Relaxed crystal structures

ErNi4As2 (P42/mnm), relaxed in r2SCAN:
{"group": "P4_2/mnm", "cell": {"a": 7.169, "c": 3.726}, "sites": [["Er", "2a", 0, 0, 0], ["Ni", "8i", 0.1544, 0.5879, 0], ["As", "4f", 0.2819, 0.2819, 0]]}

SmNi4As2 (P42/mnm), relaxed in r2SCAN:
{"group": "P4_2/mnm", "cell": {"a": 7.281, "c": 3.742}, "sites": [["Sm", "2a", 0, 0, 0], ["Ni", "8i", 0.1523, 0.5869, 0], ["As", "4f", 0.2806, 0.2806, 0]]}
